Relaxed structures from a DFT study of these cases:
- an O vacancy with added 2 H near the interface of amorphous Al2O3 on amorphous InGaZnO4
- an O vacancy near the interface of amorphous Al2O3 on amorphous InGaZnO4

They can include metastable forms and reference structures, such as a clean host or a free molecule. Learned potentials proposed many of the starting structures, and made any amorphous part.

A periodic cell (Al52Ga20H2In20O157Zn20, charge +4), relaxed in r2SCAN:
271
Lattice="11 0 0 0 11 0 0 0 25.6374" pbc="T T T"
Ga 8.297 3.766 0.297
O 7.62 9.524 0.272
O 0.293 9.961 0.272
Zn 6.967 0.325 0.489
In 2.604 3.989 0.519
Zn 3.588 0.584 0.593
O 5.681 7.283 0.713
Ga 5.727 5.369 1.041
O 9.009 5.352 1.004
In 10.986 6.172 1.14
In 9.446 9.099 1.133
O 5.949 3.295 1.183
In 3.551 7.539 1.166
O 1.405 7.766 1.173
O 3.886 5.406 1.442
O 3.401 9.829 1.481
O 3.127 2.218 1.595
O 9.025 2.674 1.626
Zn 10.939 2.906 1.674
O 0.44 0.991 1.778
Zn 1.53 9.699 1.846
O 5.838 0.351 2.1
O 0.907 4.487 2.207
Ga 5.857 2.115 2.531
O 9.758 7.505 2.578
O 6.421 5.678 2.842
Zn 8.495 5.803 2.826
O 8.9 10.421 2.755
Ga 10.468 0.284 3.153
In 4.593 10.04 3.19
O 4.24 7.901 3.282
Ga 2.909 1.972 3.378
Zn 8.792 2.839 3.526
O 0.567 9.736 3.578
O 4.63 2.683 3.831
Zn 4.917 4.731 3.808
O 1.234 6.762 3.811
O 7.092 1.94 3.937
Ga 1.365 4.882 3.955
Ga 10.882 7.974 4.002
O 3.153 0.284 4.077
In 6.155 7.461 4.125
O 9.164 4.577 4.198
O 9.981 1.477 4.433
O 1.723 2.908 4.359
In 7.724 10.987 4.532
O 3.204 5.179 4.612
O 6.094 9.585 4.616
Zn 2.968 7.173 4.662
O 7.974 7.123 5.033
Zn 1.886 10.21 4.992
Ga 5.751 2.398 5.437
O 6.115 4.241 5.382
Zn 0.075 2.683 5.56
O 0.669 4.681 5.748
In 8.102 5.159 5.833
O 10.768 8.056 5.841
O 5.174 6.841 5.934
O 2.731 8.68 5.91
O 8.844 10.173 6.051
In 2.697 3.899 6.256
O 6.879 1.233 6.399
O 4.177 2.237 6.552
Zn 0.09 6.216 6.692
O 1.082 10.664 6.736
In 8.748 8.225 6.756
In 4.654 8.553 6.852
Zn 5.454 5.257 7.028
O 9.791 2.355 7.099
Zn 2.747 0.861 7.228
O 1.463 2.462 7.186
Ga 1.129 8.802 7.313
In 10.083 0.181 7.358
O 9.238 6.215 7.387
O 4.348 10.484 7.639
O 7.225 4.476 7.678
O 1.481 7.032 7.737
O 3.909 4.53 7.896
O 6.877 8.756 7.909
In 7.911 2.523 7.995
In 6.42 10.899 8.045
Ga 4.428 2.812 8.418
O 10.301 8.992 8.364
O 8.349 0.445 8.728
In 0.132 2.973 8.709
O 6.036 1.949 8.852
O 4.311 7.944 8.949
Zn 8.251 5.49 9.025
O 2.061 9.539 9.058
O 3.179 1.582 9.194
O 10.905 0.931 9.316
Zn 2.456 7.099 9.322
Ga 3.864 9.721 9.393
O 9.216 3.627 9.551
Zn 1.591 0.196 9.808
In 6.363 7.979 9.841
O 6.276 5.91 9.892
Ga 10.22 8.041 9.964
O 5.544 10.191 10.128
O 1.364 3.762 10.246
O 8.709 6.966 10.269
O 4.529 3.458 10.402
In 9.349 0.26 10.555
O 0.716 7.162 10.552
Zn 5.792 1.812 10.729
Ga 2.796 2.667 10.765
Ga 4.944 5.172 10.848
O 3.24 6.138 10.894
O 7.702 1.47 11.285
O 9.704 9.391 11.292
O 1.99 1.1 11.44
In 1.149 5.396 11.513
In 9.067 3.185 11.576
O 3.241 9.272 11.622
Zn 8.748 6.023 12.038
O 5.679 8.142 11.983
Ga 3.912 7.447 12.073
Zn 5.029 10.252 12.082
O 4.916 1.28 12.312
H 7.651 1.421 12.28
O 10.155 1.385 12.311
O 10.276 4.697 12.357
O 7.594 4.388 12.491
H 3.738 2.449 12.733
O 3.079 3.185 12.655
O 5.046 5.739 12.702
Ga 1.022 1.325 12.916
Ga 1.909 9.197 12.94
Ga 9.504 8.909 13.084
O 8.21 7.554 13.158
O 0.27 8.266 13.328
Ga 6.413 6.985 13.384
O 2.779 7.586 13.532
O 1.345 5.324 13.647
O 7.595 1.945 13.814
Zn 3.819 4.528 13.839
Ga 5.83 1.409 13.902
O 1.523 10.751 13.857
O 5.792 10.572 14
O 0.591 2.579 14.164
Al 7.404 3.832 14.187
Al 10.778 4.398 14.195
Al 0.681 6.866 14.326
O 9.468 10.241 14.375
In 9.532 1.385 14.502
O 10.102 6.133 14.707
O 5.534 3.051 14.8
O 9.165 3.629 14.796
O 7.069 5.655 14.867
O 5.452 7.745 14.854
Al 5.152 9.482 15.133
O 3.38 9.383 15.173
Al 3.332 7.529 15.33
O 3.966 5.808 15.389
O 2.92 3.564 15.675
Al 8.654 6.374 15.73
Al 2.015 10.472 15.66
O 1.681 6.908 15.76
Al 1.258 2.563 15.986
O 0.468 4.27 16.001
Al 2.159 5.162 16.064
Al 5.64 6.172 16.134
O 8.735 8.126 16.134
Al 9.695 9.653 16.081
O 2.237 1.108 16.151
O 0.467 9.78 16.327
O 10.463 1.86 16.388
Al 4.547 3.244 16.395
Al 9.671 3.51 16.678
O 5.669 9.612 16.78
O 8.29 10.502 16.81
O 5.659 4.537 17.004
O 8.699 5.061 16.952
O 7.908 2.623 17.131
Al 7.318 8.883 17.133
O 3.87 7.64 17.211
O 6.753 6.996 17.264
O 2.804 10.213 17.564
O 4.364 2.094 17.704
Al 7.259 4.184 17.673
Al 7.954 0.968 17.805
O 2.449 5.253 17.798
Al 4.263 9.271 17.84
Al 2.666 1.142 18.027
O 1.489 2.664 17.961
Al 0.98 9.649 18.088
Al 2.713 6.894 18.367
O 10.196 3.526 18.458
O 1.388 8.002 18.516
O 6.465 0.544 18.621
Al 10.894 1.847 18.725
Al 1.154 4.346 18.687
O 10.245 9.193 18.651
O 0.961 0.303 18.775
O 0.098 5.763 18.824
O 9.365 0.895 18.86
O 7.209 8.815 18.881
Al 7.278 6.989 19.07
O 7.527 4.787 19.286
Al 9.454 5.084 19.29
O 8.996 6.856 19.289
Al 10.724 7.488 19.264
Al 5.165 1.617 19.355
O 4.66 9.355 19.59
O 3.448 0.967 19.692
Al 9.457 10.35 19.749
O 3.483 6.791 19.935
Al 6.449 10.111 19.914
O 6.009 6.518 20.231
O 1.905 4.31 20.345
O 0.519 1.994 20.435
O 6.019 2.9 20.357
Al 1.003 0.251 20.714
Al 6.186 4.731 20.745
O 8.015 10.49 20.696
Al 4.89 7.839 20.774
O 2.147 9.851 20.795
O 5.554 0.473 20.866
Al 3.813 10.606 20.88
O 9.84 4.749 20.974
O 0.181 7.506 20.98
Al 2.975 5.553 21.08
O 10.514 10.388 21.102
Al 1.338 3.068 21.512
O 6.254 8.89 21.473
O 4.429 4.678 21.602
Al 6.619 1.762 21.787
Al 1.713 8.247 21.782
Al 0.105 5.849 21.871
O 3.645 8.283 22.018
O 8.286 2.428 22.221
O 1.871 6.343 22.194
Al 7.623 9.724 22.234
O 7.222 4.97 22.254
Al 8.889 4.269 22.406
O 1.032 0.569 22.506
O 2.757 2.531 22.479
O 0.5 4.049 22.674
O 3.874 10.996 22.707
Al 4.179 3.491 22.911
Al 10.651 10.31 22.895
O 9.099 9.144 23.028
O 6.98 0.201 23.056
O 5.658 2.553 23.081
O 9.799 6.015 23.1
Al 2.5 0.93 23.293
O 0.823 8.938 23.28
O 5.056 6.501 23.605
Al 6.614 5.835 23.69
Al 4.15 7.954 23.667
Al 5.335 10.881 23.708
Al 8.737 1.786 23.83
Al 9.293 7.527 23.804
O 10.028 0.594 24.177
O 9.341 3.597 24.188
O 7.591 7.237 24.232
O 5.372 9.19 24.264
Al 0.127 3.972 24.362
O 4.089 3.587 24.686
O 2.841 8.052 24.802
O 2.145 0.587 24.94
Al 5.74 2.746 24.979
Al 1.074 8.451 25.028
O 5.187 0.927 25.134
O 7.525 2.026 25.132
O 6.701 4.672 25.07
O 1.054 5.182 25.231
Al 6.564 8.294 25.236
O 10.305 7.715 25.253
O 0.571 2.619 25.397
Al 0.457 0.789 25.523

A periodic cell (Al52Ga20H2In20O157Zn20, charge +2), relaxed in r2SCAN:
271
Lattice="11 0 0 0 11 0 0 0 25.6374" pbc="T T T"
Ga 8.294 3.784 0.301
O 7.612 9.54 0.255
O 0.304 9.97 0.252
Zn 6.965 0.345 0.486
In 2.585 3.976 0.509
Zn 3.61 0.582 0.586
O 5.698 7.289 0.751
Ga 5.701 5.359 1.083
O 8.989 5.357 1.05
In 9.439 9.108 1.117
O 5.926 3.294 1.194
In 10.975 6.171 1.161
In 3.543 7.532 1.151
O 1.395 7.768 1.164
O 3.851 5.419 1.385
O 3.404 9.81 1.452
O 3.125 2.212 1.593
O 9.009 2.664 1.617
Zn 10.919 2.893 1.666
O 0.434 0.985 1.764
Zn 1.532 9.699 1.84
O 5.794 0.37 2.067
O 0.896 4.458 2.199
Ga 5.836 2.12 2.554
O 9.735 7.515 2.565
O 8.887 10.431 2.721
O 6.358 5.634 2.895
Zn 8.457 5.828 2.879
Ga 10.46 0.271 3.139
In 4.594 10.01 3.164
O 4.193 7.871 3.297
Ga 2.895 1.945 3.374
Zn 8.767 2.813 3.519
O 0.552 9.716 3.564
O 1.179 6.703 3.775
O 4.606 2.644 3.864
O 3.119 0.233 4.02
O 7.069 1.913 3.964
Zn 4.921 4.695 3.958
Ga 1.329 4.817 3.966
Ga 10.861 7.954 3.99
O 9.106 4.544 4.207
In 6.08 7.419 4.201
O 9.958 1.456 4.415
O 1.693 2.854 4.355
O 6.119 9.55 4.521
In 7.711 10.966 4.541
O 3.156 5.138 4.635
Zn 2.9 7.125 4.638
O 7.94 7.036 4.996
Zn 1.87 10.198 4.994
Ga 5.698 2.322 5.503
O 6.041 4.163 5.507
Zn 0.039 2.611 5.599
O 0.622 4.608 5.737
In 8.014 5.073 5.845
O 10.72 7.987 5.818
O 2.684 8.631 5.87
O 5.174 6.742 6.041
O 8.842 10.101 6.005
In 2.672 3.839 6.285
O 6.807 1.124 6.444
O 4.099 2.105 6.559
Zn 0.026 6.131 6.692
In 8.672 8.158 6.731
O 1.018 10.578 6.73
In 4.53 8.435 6.949
O 9.728 2.245 7.117
O 1.406 2.406 7.185
Ga 1.069 8.693 7.248
Zn 2.648 0.732 7.278
In 9.999 0.067 7.408
Zn 5.477 5.264 7.388
O 9.19 6.159 7.377
O 7.287 4.35 7.703
O 1.475 6.927 7.655
O 4.263 10.373 7.732
O 6.814 8.65 7.854
In 7.854 2.392 8.045
O 3.858 4.363 7.952
In 6.335 10.782 8.152
O 10.181 8.899 8.318
Ga 4.336 2.611 8.44
In 0.08 2.862 8.73
O 8.277 0.357 8.797
O 5.974 1.858 8.947
Zn 8.319 5.374 9.026
O 4.229 7.852 8.979
O 1.974 9.31 9.013
O 3.064 1.374 9.167
O 10.824 0.819 9.289
Zn 2.247 7.174 9.362
O 5.95 5.705 9.533
Ga 3.801 9.6 9.546
O 9.202 3.559 9.597
In 6.303 7.784 9.786
Zn 1.386 10.87 9.829
Ga 10.009 8.007 9.947
O 5.622 9.992 10.121
O 1.268 3.637 10.303
O 8.445 6.941 10.259
O 4.314 3.241 10.398
O 0.452 7.014 10.429
Ga 4.658 5.01 10.607
In 9.29 0.328 10.658
Ga 2.621 2.413 10.727
O 3.048 6.123 10.835
Zn 5.779 1.907 10.886
O 1.712 0.903 11.347
O 9.739 9.414 11.253
O 7.656 1.524 11.402
In 1.063 5.36 11.49
O 3.301 9.526 11.465
In 9.083 3.22 11.663
O 5.681 7.67 11.854
Zn 5.071 10.343 12.002
Zn 8.528 6.063 12.188
O 10.154 1.461 12.345
Ga 4.049 6.893 12.289
H 7.57 1.495 12.411
O 10.229 4.788 12.42
O 5.026 1.252 12.51
O 7.577 4.387 12.519
O 4.716 5.182 12.501
H 3.721 1.998 12.702
O 2.906 2.633 12.728
Ga 2.144 9.294 12.884
Ga 1.224 1.426 12.998
Ga 9.736 9.015 13.075
O 8.364 7.745 13.17
O 0.474 8.331 13.259
Ga 6.573 8.064 13.442
O 3.002 7.711 13.493
O 1.381 5.38 13.626
O 6.146 9.847 13.568
Zn 3.838 4.11 13.823
O 7.564 1.977 13.947
O 1.654 10.8 13.861
O 0.576 2.633 14.21
Al 7.374 3.887 14.241
Al 10.8 4.491 14.239
Ga 5.765 1.385 14.332
Al 0.779 6.944 14.324
O 9.599 10.309 14.384
In 9.557 1.47 14.504
O 5.553 3.281 14.805
O 9.213 3.7 14.849
O 10.19 6.243 14.755
O 5.525 7.695 14.922
O 7.25 5.584 15.014
O 3.521 9.523 15.147
Al 5.223 10.106 15.083
Al 3.592 7.635 15.311
O 4.038 5.827 15.403
O 2.965 3.599 15.647
Al 2.095 10.529 15.646
O 1.842 7.03 15.697
Al 8.723 6.404 15.785
Al 1.285 2.64 16.005
O 0.542 4.356 16.02
Al 2.31 5.275 16
Al 5.783 6.172 16.006
O 8.785 8.186 16.134
Al 9.754 9.71 16.091
O 2.242 1.17 16.16
O 0.536 9.829 16.317
Al 4.606 3.367 16.42
O 10.509 1.924 16.452
Al 9.719 3.57 16.701
O 5.736 9.692 16.721
O 8.34 10.567 16.793
O 5.703 4.617 17.082
O 8.836 5.146 17.092
Al 7.337 8.913 17.084
O 7.96 2.712 17.16
O 3.917 7.741 17.223
O 6.82 7.031 17.259
O 2.865 10.293 17.557
O 4.393 2.194 17.716
Al 7.311 4.279 17.683
Al 7.993 1.034 17.78
O 2.486 5.327 17.766
Al 4.335 9.352 17.783
Al 2.713 1.216 18.005
O 1.55 2.724 17.967
Al 1.039 9.709 18.064
Al 2.759 6.972 18.325
O 10.285 3.589 18.48
O 1.427 8.071 18.524
O 6.501 0.623 18.612
Al 1.171 4.421 18.628
O 10.281 9.258 18.62
Al 10.94 1.893 18.689
O 0.997 0.348 18.775
O 0.13 5.85 18.811
O 7.22 8.885 18.848
O 9.393 0.957 18.86
Al 7.304 7.06 19.051
Al 9.484 5.165 19.238
Al 10.756 7.562 19.25
Al 5.196 1.696 19.333
O 7.559 4.847 19.315
O 9.021 6.942 19.314
O 4.691 9.431 19.568
O 3.484 1.036 19.682
Al 9.485 10.405 19.721
O 3.504 6.85 19.916
Al 6.477 10.18 19.883
O 6.038 6.586 20.229
O 1.913 4.368 20.316
O 0.542 2.024 20.43
O 6.036 2.966 20.363
Al 1.022 0.29 20.703
Al 6.221 4.799 20.727
Al 4.902 7.902 20.738
O 8.044 10.528 20.679
O 2.185 9.902 20.799
Al 3.846 10.676 20.846
O 5.59 0.537 20.855
O 9.857 4.813 20.943
Al 2.991 5.603 21.046
O 0.206 7.567 20.972
O 10.535 10.416 21.087
Al 1.352 3.125 21.476
O 6.259 8.951 21.467
O 4.442 4.734 21.599
Al 6.629 1.826 21.771
Al 0.115 5.9 21.836
Al 1.74 8.286 21.767
O 3.665 8.293 22.015
O 8.302 2.47 22.212
O 1.881 6.371 22.176
Al 7.642 9.767 22.21
O 7.239 5.01 22.26
Al 8.917 4.316 22.38
O 1.046 0.585 22.508
O 2.765 2.569 22.457
O 3.899 0.037 22.686
O 0.493 4.07 22.659
Al 4.186 3.533 22.895
Al 10.668 10.333 22.878
O 9.107 9.167 23.015
O 7.005 0.235 23.055
O 5.671 2.601 23.075
O 9.813 6.05 23.081
Al 2.518 0.964 23.276
O 0.833 8.958 23.273
Al 6.622 5.842 23.71
O 5.066 6.514 23.66
Al 4.154 7.963 23.663
Al 5.354 10.893 23.688
Al 8.734 1.81 23.819
Al 9.293 7.551 23.792
O 10.031 0.617 24.166
O 9.342 3.628 24.19
O 7.6 7.246 24.244
Al 0.128 3.987 24.348
O 5.37 9.204 24.266
O 4.078 3.592 24.675
O 2.837 8.056 24.79
O 2.165 0.612 24.927
Al 5.736 2.765 24.975
Al 1.071 8.454 25.019
O 5.193 0.943 25.109
O 7.525 2.048 25.126
O 6.695 4.677 25.089
O 1.034 5.196 25.235
O 10.299 7.726 25.246
Al 6.555 8.295 25.242
O 0.578 2.631 25.385
Al 0.471 0.797 25.504

A periodic cell (Al52Ga20H2In20O157Zn20, charge +4), relaxed in HSE06:
271
Lattice="11 0 0 0 11 0 0 0 25.6374" pbc="T T T"
O 7.537 9.471 0.227
O 0.25 9.922 0.203
Ga 8.28 3.699 0.321
In 2.56 3.956 0.486
Zn 6.879 0.259 0.587
O 5.598 7.186 0.559
Zn 3.534 0.574 0.671
Ga 5.68 5.314 1.009
O 8.945 5.307 0.992
In 9.392 9.066 0.986
In 10.916 6.139 1.108
In 3.524 7.471 1.114
O 1.374 7.721 1.133
O 5.902 3.25 1.16
O 3.837 5.346 1.388
O 0.396 0.992 1.719
O 3.127 2.224 1.68
O 9.063 2.677 1.686
Zn 10.976 2.947 1.687
O 3.248 9.929 1.69
Zn 1.388 9.629 1.819
O 0.894 4.582 2.178
O 5.786 0.309 2.281
Ga 5.676 2.131 2.534
O 9.616 7.527 2.467
O 8.789 10.521 2.47
O 6.342 5.685 2.779
Zn 8.37 5.786 2.809
Ga 10.333 0.335 3.021
O 4.198 7.754 3.119
Ga 2.813 2.118 3.47
O 0.336 9.752 3.479
In 4.107 9.949 3.544
Zn 8.738 2.875 3.581
Zn 4.823 4.803 3.808
O 1.022 6.79 3.826
O 7.014 2.01 3.86
O 4.561 2.779 3.886
Ga 10.641 7.987 3.937
In 7.312 10.875 3.917
Ga 1.288 4.941 4.01
O 1.434 3.042 4.158
O 9.196 4.622 4.199
In 5.968 7.421 4.225
Zn 2.834 7.17 4.401
O 2.885 0.552 4.475
O 9.973 1.413 4.457
O 5.862 9.538 4.504
O 3.122 5.216 4.682
O 7.816 7.105 5.006
Zn 1.394 10.221 5.073
O 2.87 8.979 5.151
O 6.167 4.517 5.321
Ga 5.874 2.696 5.44
Zn 0.213 2.857 5.599
O 10.428 8.218 5.716
O 8.184 10.248 5.771
In 8.252 5.218 5.901
O 0.779 4.961 5.964
O 4.993 7.055 6.091
In 9.58 0.626 6.442
O 7.116 1.688 6.357
Zn 3.072 1.142 6.479
O 4.377 2.582 6.624
In 8.502 8.307 6.627
In 2.67 4.261 6.665
Zn 0.181 6.667 6.746
O 0.479 10.743 6.659
O 9.773 2.737 6.92
In 3.91 8.581 6.882
O 1.628 2.443 7.045
Zn 5.552 5.463 7.063
O 4.38 10.7 7.279
O 9.27 6.446 7.409
In 6.603 10.98 7.459
O 1.666 7.847 7.616
O 7.273 4.651 7.686
O 7.018 8.995 8.026
Ga 0.82 9.485 7.963
In 7.93 2.7 8.148
O 4.098 4.7 8.075
O 8.565 0.559 8.325
In 0.047 3.19 8.534
Ga 4.62 2.925 8.572
O 6.136 1.81 8.764
O 4.072 8.536 8.938
O 10.285 9.186 8.938
Zn 8.304 5.662 9.106
O 2.033 10.345 9.078
Ga 3.872 10.579 9.119
O 1.313 4.566 9.211
Zn 2.432 7.461 9.42
O 3.52 1.623 9.476
O 9.139 3.73 9.549
O 6.353 6.334 9.786
In 6.024 8.359 9.754
O 10.842 1.571 9.883
Zn 1.633 1 9.96
In 9.477 10.968 10.121
O 5.41 10.454 10.187
O 5.013 3.589 10.388
Ga 10.339 7.944 10.35
Zn 6.309 1.263 10.591
O 9.161 6.602 10.553
Ga 5.104 5.365 10.708
O 3.476 6.353 10.71
O 0.987 7.232 10.746
O 8.104 1.184 11.195
In 1.4 5.144 11.158
Ga 3.702 2.504 11.311
In 9.405 2.883 11.464
O 9.73 9.371 11.469
O 2.348 1.251 11.748
O 3.075 9.261 11.762
O 5.621 8.373 11.969
O 2.891 3.963 12.106
Ga 3.899 7.54 12.063
Zn 4.697 10.344 12.097
O 5.064 1.459 12.152
Zn 9.01 5.755 12.274
O 10.7 4.402 12.352
O 7.942 4.129 12.532
O 10.357 1.254 12.597
O 5.209 5.882 12.604
H 7.881 1.346 12.679
Ga 1.797 9.035 13.038
Ga 1.153 1.235 13.057
Ga 6.445 7.181 13.225
O 8.258 7.444 13.225
Ga 9.479 8.86 13.203
O 0.221 8.112 13.473
Zn 3.594 4.904 13.6
O 2.805 7.451 13.593
O 7.677 1.615 13.659
Ga 5.824 1.411 13.827
O 1.525 10.608 13.972
O 5.465 10.645 14.005
O 1.517 5.163 14.127
Al 7.539 3.743 14.197
Al 10.958 4.164 14.22
O 0.812 2.483 14.346
Al 0.684 6.715 14.445
In 9.669 1.214 14.57
O 9.461 10.101 14.553
O 10.113 5.897 14.662
O 5.78 2.902 14.884
O 9.247 3.385 14.851
O 7.179 5.454 14.926
O 5.66 7.753 14.855
Al 5.141 9.426 15.148
O 4.041 5.778 15.342
O 3.393 9.247 15.29
Al 3.291 7.436 15.421
Al 8.699 6.208 15.717
Al 2.024 10.351 15.721
O 2.993 3.449 15.76
O 1.661 6.889 15.898
Al 2.136 5.043 15.987
Al 5.741 6.022 16.019
Al 1.376 2.459 16.098
O 2.299 0.968 16.244
O 0.459 4.1 16.179
O 8.795 7.949 16.206
Al 9.742 9.483 16.221
Al 4.616 3.139 16.393
O 0.505 9.662 16.421
O 10.473 1.678 16.521
Al 9.755 3.388 16.71
O 5.671 9.583 16.828
O 8.304 10.329 16.915
O 5.691 4.438 17
O 8.775 4.943 17.005
Al 7.324 8.679 17.139
O 7.951 2.518 17.174
O 6.741 6.868 17.252
O 3.873 7.527 17.257
Al 7.292 4.092 17.642
H 6.064 0.004 17.7
O 4.426 1.979 17.742
O 2.821 10.098 17.674
Al 8.13 0.883 17.774
O 2.435 5.148 17.761
Al 4.247 9.12 17.871
O 1.538 2.531 18.032
Al 2.682 1.015 18.082
Al 1.022 9.54 18.164
Al 2.689 6.765 18.36
O 6.476 0.445 18.478
O 10.236 3.416 18.514
Al 1.135 4.251 18.632
O 1.393 7.897 18.608
Al 10.927 1.738 18.743
O 10.242 9.09 18.662
O 0.959 0.192 18.833
O 0.093 5.675 18.837
O 7.139 8.651 18.886
O 9.381 0.801 18.957
Al 7.254 6.811 19.063
O 7.497 4.707 19.268
Al 9.456 4.987 19.265
O 8.978 6.754 19.284
Al 10.706 7.381 19.275
Al 5.118 1.561 19.409
O 4.66 9.24 19.622
O 3.453 0.871 19.746
Al 9.47 10.23 19.779
O 3.484 6.676 19.938
Al 6.43 9.861 20.007
O 1.879 4.221 20.32
O 5.996 6.401 20.255
O 6.032 2.79 20.376
O 0.51 1.886 20.476
Al 6.172 4.629 20.747
O 8.003 10.32 20.684
Al 0.981 0.162 20.753
O 5.615 0.359 20.785
Al 4.862 7.688 20.809
O 2.113 9.761 20.798
Al 3.79 10.464 20.894
O 9.802 4.668 20.967
O 0.122 7.422 21
Al 2.954 5.44 21.061
O 10.495 10.298 21.144
Al 1.318 3.003 21.496
O 6.243 8.764 21.517
O 4.405 4.548 21.586
Al 6.624 1.659 21.805
Al 0.08 5.758 21.847
Al 1.673 8.154 21.762
O 3.611 8.257 21.996
O 8.267 2.349 22.245
O 1.855 6.266 22.156
O 7.197 4.869 22.254
Al 7.609 9.636 22.268
Al 8.869 4.197 22.404
O 1.029 0.448 22.547
O 2.72 2.453 22.477
O 0.482 3.988 22.653
O 3.89 10.961 22.689
Al 4.156 3.382 22.903
Al 10.643 10.232 22.927
O 6.953 0.128 23.037
O 5.618 2.416 23.09
O 9.778 5.919 23.093
O 9.084 9.081 23.063
Al 2.495 0.861 23.297
O 0.802 8.838 23.269
O 5.046 6.481 23.449
Al 4.136 7.922 23.636
Al 6.575 5.769 23.662
Al 5.321 10.859 23.733
Al 9.275 7.436 23.771
Al 8.728 1.75 23.86
O 10.016 0.56 24.182
O 9.329 3.533 24.196
O 7.566 7.171 24.187
O 5.345 9.153 24.229
Al 0.107 3.947 24.339
O 4.059 3.51 24.67
O 2.847 8.043 24.799
O 2.153 0.558 24.955
Al 5.725 2.699 24.986
O 6.649 4.603 25.037
Al 1.058 8.387 25.005
O 5.17 0.858 25.2
O 7.514 1.972 25.166
O 1.017 5.166 25.197
O 10.28 7.653 25.214
Al 6.525 8.229 25.176
O 0.599 2.613 25.38
Al 0.447 0.777 25.495
